Relaxed structures from a DFT study of gaseous CuF2; name: copper difluoride

They can include metastable forms and fragments. An ion may have rearranged or come apart. Learned potentials proposed many of the starting structures.

The neutral form of CuF2 (1 Cu and 2 F atoms, doublet), relaxed in ωB97X-D3(BJ):
3
pbc="F F F"
Cu 0 0 0
F 1.617 -0.152 0.596
F -1.617 0.152 -0.596

The cation of CuF2 (1 Cu and 2 F atoms, charge +1, triplet), relaxed in ωB97X-D3(BJ):
3
pbc="F F F"
Cu -0.032 0.003 -0.012
F 1.623 -0.134 0.6
F -1.591 0.132 -0.588

The anion of CuF2 (1 Cu and 2 F atoms, charge -1, singlet), relaxed in ωB97X-D3(BJ):
3
pbc="F F F"
Cu 0 0 0.001
F 1.693 -0.192 0.639
F -1.693 0.192 -0.64
